Relaxed surfaces of MnTe (F-43m)

Miller indices refer to the conventional cell with roughly a = 6.3 Å. A slab's termination, or an adsorbate's site, needn't be the most stable one. Unless it was free, the lattice is the bulk crystal's, which may come from another functional.

A (100) slab (8 Mn and 8 Te atoms), relaxed in r2SCAN+rVV10:
16
Lattice="6.2606 0 0 0 6.2606 0 0 0 26.8724" pbc="T T F"
Te 4.735 1.461 8.702
Te 1.525 4.8 8.702
Mn 3.13 3.13 9.957
Mn 0 3.13 10.145
Mn 3.13 0 10.235
Te 1.594 1.605 11.876
Te 4.666 4.656 11.876
Mn 0 0 13.397
Mn 3.13 3.13 13.489
Te 4.735 1.536 15.01
Te 1.525 4.724 15.01
Mn 3.13 0 16.649
Mn 0 3.13 16.741
Mn 0 0 16.927
Te 1.67 1.604 18.183
Te 4.591 4.656 18.183

A (100) slab (8 Mn and 8 Te atoms), relaxed in r2SCAN+rVV10 with the first 8 atoms held:
16
Lattice="6.2606 0 0 0 6.2606 0 0 0 25.2984" pbc="T T F"
Mn 3.13 0 10.288
Mn 0 3.13 10.288
Te 1.565 1.565 11.862
Te 4.695 4.695 11.862
Mn 0 0 13.436
Mn 3.13 3.13 13.436
Te 4.695 1.565 15.01
Te 1.565 4.695 15.01
Mn 0 0 7.03
Mn 3.13 3.13 7.03
Te 4.695 1.565 8.66
Te 1.565 4.695 8.66
Mn 3.13 0 16.619
Mn 0 3.13 16.619
Te 1.565 1.565 18.06
Te 4.695 4.695 18.06

A (111) slab (12 Mn and 12 Te atoms), relaxed in r2SCAN+rVV10 with the first 8 atoms held:
24
Lattice="7.6967 0 0 0 8.8538 0 0 0 22.428" pbc="T T F"
Mn 0.058 0 10.761
Mn 3.907 2.213 10.761
Mn 0.058 4.427 10.761
Mn 3.907 6.64 10.761
Te 5.194 0 11.667
Te 1.346 2.213 11.667
Te 5.194 4.427 11.667
Te 1.346 6.64 11.667
Te 0.005 0.072 8.074
Te 3.854 2.142 8.074
Te 0.005 4.499 8.074
Te 3.853 6.568 8.074
Mn 6.385 2.33 9.137
Mn 2.537 4.31 9.137
Mn 6.385 6.757 9.137
Mn 2.537 8.737 9.137
Mn 1.315 2.241 14.536
Mn 5.164 4.4 14.536
Mn 1.315 6.668 14.536
Mn 5.164 8.826 14.536
Te 2.596 0.03 15.234
Te 6.444 2.184 15.234
Te 2.596 4.457 15.234
Te 6.444 6.61 15.234

A (110) slab (12 Mn and 12 Te atoms), relaxed in r2SCAN+rVV10:
24
Lattice="7.6967 0 0 2.6043 7.2427 0 0 0 25.3472" pbc="T T F"
Te 3.897 2.756 6.93
Te 9.048 6.377 6.93
Mn 4.238 0.308 7.892
Mn 1.692 3.929 7.892
Mn 5.05 3.519 9.23
Mn 10.201 7.14 9.23
Te 7.608 2.62 9.423
Te 5.062 6.241 9.423
Te 3.768 2.646 11.5
Te 8.918 6.268 11.5
Mn 8.893 3.544 11.632
Mn 6.347 7.166 11.632
Mn 5.045 3.544 13.715
Mn 10.196 7.166 13.715
Te 7.616 2.646 13.847
Te 5.07 6.268 13.847
Te 3.759 2.62 15.924
Te 8.91 6.241 15.924
Mn 8.898 3.519 16.117
Mn 6.352 7.14 16.117
Mn 0.39 0.308 17.456
Mn 5.541 3.929 17.456
Te 7.745 2.756 18.418
Te 5.199 6.377 18.418

A (331) slab (32 Mn and 32 Te atoms), relaxed in r2SCAN+rVV10 with the first 24 atoms held:
64
Lattice="8.8538 0 0 0 19.4004 0 0 0 26.1327" pbc="T T F"
Mn 2.213 8.69 11.45
Mn 6.64 8.69 11.45
Mn 0 18.39 11.45
Mn 4.427 18.39 11.45
Te 2.213 0.522 11.809
Te 6.64 0.522 11.809
Te 0 10.223 11.809
Te 4.427 10.223 11.809
Mn 0 5.12 12.887
Mn 4.427 5.12 12.887
Mn 2.213 14.82 12.887
Mn 6.64 14.82 12.887
Te 2.213 6.652 13.246
Te 6.64 6.652 13.246
Te 0 16.353 13.246
Te 4.427 16.353 13.246
Mn 2.213 1.55 14.323
Mn 6.64 1.55 14.323
Mn 0 11.25 14.323
Mn 4.427 11.25 14.323
Te 0 3.082 14.683
Te 4.427 3.082 14.683
Te 2.213 12.783 14.683
Te 6.64 12.783 14.683
Te 2.256 1.533 7.429
Te 6.683 1.533 7.429
Mn 0.067 0.481 8.474
Mn 4.494 0.481 8.474
Te 2.272 7.873 8.883
Te 6.699 7.873 8.883
Te 4.349 17.219 9.013
Te 8.776 17.219 9.013
Mn 0.076 6.601 9.646
Mn 4.503 6.601 9.646
Mn 2.188 2.548 9.899
Mn 6.615 2.548 9.899
Te 4.409 4.006 10.391
Te 8.836 4.006 10.391
Te 2.293 13.781 10.411
Te 6.719 13.781 10.411
Mn 2.096 16.5 10.471
Mn 6.523 16.5 10.471
Mn 0.119 12.876 11.782
Mn 4.546 12.876 11.782
Mn 2.221 7.851 15.776
Mn 6.648 7.851 15.776
Mn 4.417 17.48 15.886
Mn 8.844 17.48 15.886
Te 4.423 9.381 16.17
Te 8.85 9.381 16.17
Te 2.211 18.992 16.155
Te 6.638 18.992 16.155
Mn 2.24 14.696 16.584
Mn 6.667 14.696 16.584
Mn 0.022 4.327 17.225
Mn 4.449 4.327 17.225
Mn 2.31 2.041 17.546
Mn 6.737 2.041 17.546
Te 2.245 5.765 17.509
Te 6.672 5.765 17.509
Te 0.014 15.548 17.754
Te 4.441 15.548 17.754
Te 0.074 2.29 18.988
Te 4.501 2.29 18.988
